Relaxed structures from a DFT study of CH3C(CH2)CH2 adsorbed on Si-terminated Mo3Si(110)

They can include metastable forms and reference structures, such as a clean host or a free molecule. Learned potentials proposed many of the starting structures, and made any amorphous part.

A slab (C4H7Mo48Si24), relaxed in rev-vdW-DF2 with the first 32 atoms held:
83
Lattice="11.9807 0 0 -3.9936 11.2955 0 0 0 22.5" pbc="T T F"
Si 5.99 0 6
Si 9.984 1.412 6
Si 1.997 2.824 6
Si 5.99 4.236 6
Si -1.997 5.648 6
Si 1.997 7.06 6
Si 5.99 8.472 6
Si -1.997 9.884 6
Mo 0.499 0.706 6.865
Mo 3.494 0.706 6.865
Mo -0.499 3.53 6.865
Mo 8.486 3.53 6.865
Mo 4.493 6.354 6.865
Mo 7.488 6.354 6.865
Mo 0.499 9.178 6.865
Mo 3.494 9.178 6.865
Mo 7.987 0.706 7.729
Mo 5.99 2.118 7.729
Mo 3.994 3.53 7.729
Mo 1.997 4.942 7.729
Mo 0 6.354 7.729
Mo -1.997 7.766 7.729
Mo 7.987 9.178 7.729
Mo 5.99 10.589 7.729
Mo 1.498 2.118 8.594
Mo 10.483 2.118 8.594
Mo 6.489 4.942 8.594
Mo 9.485 4.942 8.594
Mo 2.496 7.766 8.594
Mo 5.491 7.766 8.594
Mo -1.498 10.589 8.594
Mo 1.498 10.589 8.594
Si 0.009 0.012 9.436
Si 3.982 1.395 9.437
Si 7.987 2.829 9.449
Si -0.01 4.228 9.433
Si 4.003 5.657 9.438
Si 7.981 7.041 9.434
Si 0.01 8.482 9.433
Si 3.988 9.882 9.447
Mo 9.424 0.652 10.346
Mo 6.544 0.798 10.32
Mo 5.443 3.435 10.31
Mo 2.552 3.616 10.316
Mo 1.438 6.269 10.32
Mo -1.437 6.433 10.32
Mo -2.55 9.084 10.315
Mo 6.554 9.251 10.303
Mo 0.004 2.13 11.141
Mo 1.989 0.7 11.156
Mo 9.984 3.527 11.159
Mo 7.989 4.934 11.16
Mo 5.991 6.355 11.157
Mo 3.99 7.757 11.158
Mo 1.988 9.172 11.158
Mo -0.002 10.585 11.158
Mo 4.432 10.508 12.039
Mo 4.43 2.035 12.083
Mo 0.454 4.878 12.109
Mo 3.527 4.999 12.112
Mo 8.438 7.695 12.104
Mo -0.452 7.832 12.103
Mo 7.532 10.637 12.069
Mo 7.567 2.226 12.207
Si 6.04 0.078 12.681
Si 2.037 2.88 12.686
Si 5.916 4.175 12.656
Si -1.954 5.709 12.69
Si 1.949 6.994 12.692
Si 6.032 8.54 12.681
Si -2.046 9.816 12.684
Si 10.033 1.385 12.792
H 8.198 3.712 14.576
C 10.083 1.74 14.71
C 7.783 2.715 14.742
H 10.509 2.746 14.828
C 8.636 1.662 14.997
H 4.556 10.8 15.041
H 6.755 2.66 15.101
H 10.678 0.992 15.25
H 7.044 0.311 15.588
C 8.14 0.377 15.58
H 8.513 0.305 16.617

A slab (C4H7Mo48Si24), relaxed in rev-vdW-DF2 with the first 32 atoms held:
83
Lattice="11.9807 0 0 -3.9936 11.2955 0 0 0 22.5" pbc="T T F"
Si 5.99 0 6
Si 9.984 1.412 6
Si 1.997 2.824 6
Si 5.99 4.236 6
Si -1.997 5.648 6
Si 1.997 7.06 6
Si 5.99 8.472 6
Si -1.997 9.884 6
Mo 0.499 0.706 6.865
Mo 3.494 0.706 6.865
Mo -0.499 3.53 6.865
Mo 8.486 3.53 6.865
Mo 4.493 6.354 6.865
Mo 7.488 6.354 6.865
Mo 0.499 9.178 6.865
Mo 3.494 9.178 6.865
Mo 7.987 0.706 7.729
Mo 5.99 2.118 7.729
Mo 3.994 3.53 7.729
Mo 1.997 4.942 7.729
Mo 0 6.354 7.729
Mo -1.997 7.766 7.729
Mo 7.987 9.178 7.729
Mo 5.99 10.589 7.729
Mo 1.498 2.118 8.594
Mo 10.483 2.118 8.594
Mo 6.489 4.942 8.594
Mo 9.485 4.942 8.594
Mo 2.496 7.766 8.594
Mo 5.491 7.766 8.594
Mo -1.498 10.589 8.594
Mo 1.498 10.589 8.594
Si 0 0.02 9.432
Si 3.994 1.401 9.435
Si 8.01 2.832 9.438
Si -0.006 4.235 9.427
Si 4.009 5.668 9.444
Si 7.977 7.049 9.441
Si 0.008 8.478 9.427
Si 3.996 9.88 9.425
Mo 6.581 0.771 10.314
Mo 5.455 3.438 10.319
Mo 2.557 3.625 10.308
Mo 1.441 6.279 10.323
Mo -1.439 6.438 10.32
Mo -2.563 9.095 10.322
Mo 6.532 9.265 10.31
Mo 9.421 0.612 10.39
Mo 2.001 0.716 11.149
Mo 0.021 2.142 11.131
Mo -0.03 10.571 11.142
Mo 9.993 3.56 11.154
Mo 7.983 4.945 11.171
Mo 5.991 6.353 11.157
Mo 4.004 7.795 11.178
Mo 1.994 9.178 11.165
Mo 7.577 10.662 12.045
Mo 4.423 2.053 12.088
Mo 7.549 2.193 12.146
Mo 0.454 4.886 12.108
Mo 3.54 5.002 12.105
Mo 8.431 7.697 12.117
Mo -0.451 7.834 12.102
Mo 4.371 10.496 12.278
Si 5.937 0.078 12.62
Si 10.059 1.496 12.694
Si 2.035 2.901 12.684
Si 5.94 4.171 12.698
Si -1.952 5.729 12.696
Si 1.959 6.999 12.692
Si 6.058 8.54 12.686
Si -2.047 9.812 12.69
C 7.509 0.568 14.095
H 7.661 1.704 14.156
C 9.998 0.638 14.423
C 4.743 11.084 14.376
H 6.894 11.28 14.563
H 6.688 0.378 14.809
H 10.016 1.365 15.262
H 3.721 9.389 15.286
H 5.486 9.378 15.491
C 4.601 10.03 15.457
H 4.491 10.505 16.451

A slab (C4H7Mo48Si24), relaxed in rev-vdW-DF2 with the first 32 atoms held:
83
Lattice="11.9807 0 0 -3.9936 11.2955 0 0 0 22.5" pbc="T T F"
Si 5.99 0 6
Si 9.984 1.412 6
Si 1.997 2.824 6
Si 5.99 4.236 6
Si -1.997 5.648 6
Si 1.997 7.06 6
Si 5.99 8.472 6
Si -1.997 9.884 6
Mo 0.499 0.706 6.865
Mo 3.494 0.706 6.865
Mo -0.499 3.53 6.865
Mo 8.486 3.53 6.865
Mo 4.493 6.354 6.865
Mo 7.488 6.354 6.865
Mo 0.499 9.178 6.865
Mo 3.494 9.178 6.865
Mo 7.987 0.706 7.729
Mo 5.99 2.118 7.729
Mo 3.994 3.53 7.729
Mo 1.997 4.942 7.729
Mo 0 6.354 7.729
Mo -1.997 7.766 7.729
Mo 7.987 9.178 7.729
Mo 5.99 10.589 7.729
Mo 1.498 2.118 8.594
Mo 10.483 2.118 8.594
Mo 6.489 4.942 8.594
Mo 9.485 4.942 8.594
Mo 2.496 7.766 8.594
Mo 5.491 7.766 8.594
Mo -1.498 10.589 8.594
Mo 1.498 10.589 8.594
Si 0.003 0.012 9.438
Si 3.995 1.408 9.445
Si -0.016 4.222 9.435
Si 4.005 5.659 9.436
Si 7.979 7.047 9.435
Si 0.007 8.486 9.428
Si 3.984 9.869 9.436
Si 7.995 2.829 9.453
Mo 9.413 0.633 10.319
Mo 6.561 0.79 10.317
Mo 2.546 3.615 10.303
Mo 1.431 6.27 10.311
Mo -1.44 6.441 10.306
Mo -2.559 9.093 10.317
Mo 6.55 9.259 10.318
Mo 5.466 3.456 10.35
Mo 1.985 0.7 11.157
Mo -0.001 2.118 11.158
Mo 9.974 3.528 11.168
Mo 7.984 4.942 11.165
Mo 5.999 6.354 11.153
Mo 3.993 7.754 11.156
Mo 1.993 9.169 11.15
Mo -0.008 10.578 11.151
Mo 4.436 2.029 12.034
Mo 0.455 4.874 12.101
Mo 3.526 5.001 12.069
Mo 8.442 7.703 12.107
Mo -0.451 7.834 12.096
Mo 4.433 10.503 12.083
Mo 7.528 10.644 12.113
Mo 7.552 2.212 12.22
Si 6.031 0.053 12.659
Si 9.945 1.331 12.678
Si 2.048 2.885 12.682
Si -1.938 5.719 12.66
Si 1.951 6.991 12.681
Si 6.03 8.529 12.687
Si -2.045 9.816 12.689
Si 5.952 4.255 12.819
C 6.195 4.349 14.76
H 8.774 5.168 14.789
H 6.388 1.629 14.932
C 7.35 2.132 14.877
C 7.402 3.505 14.95
H 8.225 1.541 15.15
H 9.567 3.59 15.114
H 6.34 5.388 15.085
H 5.294 3.925 15.223
C 8.675 4.201 15.306
H 8.632 4.433 16.387

A slab (C4H7Mo48Si24), relaxed in rev-vdW-DF2 with the first 32 atoms held:
83
Lattice="11.9807 0 0 -3.9936 11.2955 0 0 0 22.5" pbc="T T F"
Si 5.99 0 6
Si 9.984 1.412 6
Si 1.997 2.824 6
Si 5.99 4.236 6
Si -1.997 5.648 6
Si 1.997 7.06 6
Si 5.99 8.472 6
Si -1.997 9.884 6
Mo 0.499 0.706 6.865
Mo 3.494 0.706 6.865
Mo -0.499 3.53 6.865
Mo 8.486 3.53 6.865
Mo 4.493 6.354 6.865
Mo 7.488 6.354 6.865
Mo 0.499 9.178 6.865
Mo 3.494 9.178 6.865
Mo 7.987 0.706 7.729
Mo 5.99 2.118 7.729
Mo 3.994 3.53 7.729
Mo 1.997 4.942 7.729
Mo 0 6.354 7.729
Mo -1.997 7.766 7.729
Mo 7.987 9.178 7.729
Mo 5.99 10.589 7.729
Mo 1.498 2.118 8.594
Mo 10.483 2.118 8.594
Mo 6.489 4.942 8.594
Mo 9.485 4.942 8.594
Mo 2.496 7.766 8.594
Mo 5.491 7.766 8.594
Mo -1.498 10.589 8.594
Mo 1.498 10.589 8.594
Si 0.018 0.009 9.439
Si 3.986 1.409 9.423
Si 7.998 2.832 9.426
Si -0.016 4.233 9.443
Si 4.007 5.665 9.441
Si 7.979 7.057 9.419
Si -0.008 8.477 9.438
Si 3.99 9.871 9.439
Mo 9.423 0.625 10.317
Mo 6.552 0.795 10.316
Mo 5.429 3.449 10.32
Mo 2.558 3.615 10.312
Mo 1.427 6.285 10.317
Mo 6.567 9.239 10.318
Mo -1.476 6.444 10.358
Mo -2.568 9.081 10.369
Mo 7.974 4.927 11.121
Mo 0.02 10.618 11.132
Mo 2.012 0.732 11.159
Mo 0.004 2.127 11.161
Mo 9.974 3.514 11.159
Mo 6.002 6.364 11.175
Mo 3.992 7.772 11.157
Mo 2.006 9.19 11.161
Mo 4.455 2.063 12.107
Mo 7.533 2.188 12.102
Mo 0.456 4.873 12.099
Mo 3.538 5.009 12.101
Mo -0.393 7.912 12.08
Mo 4.453 10.534 12.108
Mo 7.54 10.679 12.072
Mo 8.381 7.62 12.234
Si 6.037 0.072 12.687
Si 9.941 1.343 12.69
Si 2.048 2.906 12.688
Si 5.955 4.184 12.686
Si -1.929 5.6 12.708
Si 1.955 6.994 12.696
Si 6.014 8.555 12.691
Si -2.003 9.917 12.685
H -0.771 8.028 14.143
C -1.683 8.718 14.194
C 9.018 7.892 14.327
C 9.27 6.399 14.362
H 8.375 5.83 14.651
H -1.888 6.155 15.067
H -1.428 9.33 15.081
H 7.867 9.476 15.262
H 7.15 7.86 15.445
C 8.102 8.411 15.417
H 8.586 8.311 16.409

A slab (C4H7Mo48Si24), relaxed in rev-vdW-DF2 with the first 32 atoms held:
83
Lattice="11.9807 0 0 -3.9936 11.2955 0 0 0 22.5" pbc="T T F"
Si 5.99 0 6
Si 9.984 1.412 6
Si 1.997 2.824 6
Si 5.99 4.236 6
Si -1.997 5.648 6
Si 1.997 7.06 6
Si 5.99 8.472 6
Si -1.997 9.884 6
Mo 0.499 0.706 6.865
Mo 3.494 0.706 6.865
Mo -0.499 3.53 6.865
Mo 8.486 3.53 6.865
Mo 4.493 6.354 6.865
Mo 7.488 6.354 6.865
Mo 0.499 9.178 6.865
Mo 3.494 9.178 6.865
Mo 7.987 0.706 7.729
Mo 5.99 2.118 7.729
Mo 3.994 3.53 7.729
Mo 1.997 4.942 7.729
Mo 0 6.354 7.729
Mo -1.997 7.766 7.729
Mo 7.987 9.178 7.729
Mo 5.99 10.589 7.729
Mo 1.498 2.118 8.594
Mo 10.483 2.118 8.594
Mo 6.489 4.942 8.594
Mo 9.485 4.942 8.594
Mo 2.496 7.766 8.594
Mo 5.491 7.766 8.594
Mo -1.498 10.589 8.594
Mo 1.498 10.589 8.594
Si 0.013 0.012 9.438
Si 3.98 1.401 9.431
Si -0.014 4.223 9.439
Si 4.001 5.664 9.437
Si 7.98 7.043 9.44
Si 0.004 8.476 9.44
Si 3.987 9.868 9.433
Si 7.989 2.826 9.454
Mo 9.431 0.621 10.309
Mo 6.533 0.769 10.35
Mo 5.428 3.455 10.307
Mo 2.551 3.62 10.316
Mo 1.432 6.272 10.309
Mo -1.434 6.444 10.334
Mo -2.551 9.088 10.313
Mo 6.554 9.261 10.316
Mo 1.989 9.177 11.142
Mo 0.003 10.579 11.134
Mo 2.001 0.707 11.158
Mo -0.003 2.116 11.163
Mo 9.986 3.532 11.168
Mo 7.99 4.944 11.168
Mo 5.99 6.351 11.163
Mo 3.994 7.768 11.154
Mo 4.458 2.05 12.063
Mo 7.523 2.17 12.073
Mo 0.459 4.877 12.102
Mo 3.546 5 12.11
Mo 8.441 7.704 12.104
Mo -0.427 7.861 12.149
Mo 4.435 10.532 12.078
Mo 7.524 10.656 12.107
Si 9.926 1.346 12.69
Si 2.049 2.883 12.681
Si 5.948 4.161 12.691
Si -1.94 5.727 12.701
Si 1.967 6.982 12.663
Si 6.032 8.538 12.679
Si -2.053 9.832 12.666
Si 1.983 11.273 12.844
H 3.53 9.095 14.572
C 1.497 10.966 14.739
H 4.501 0.138 14.86
H -0.623 9.26 15.097
C 1.495 9.537 15.128
C 0.36 8.798 15.201
H 6.233 0.251 15.311
C 2.839 8.941 15.423
H 0.387 7.751 15.508
H 2.785 7.864 15.631
H 3.296 9.444 16.292
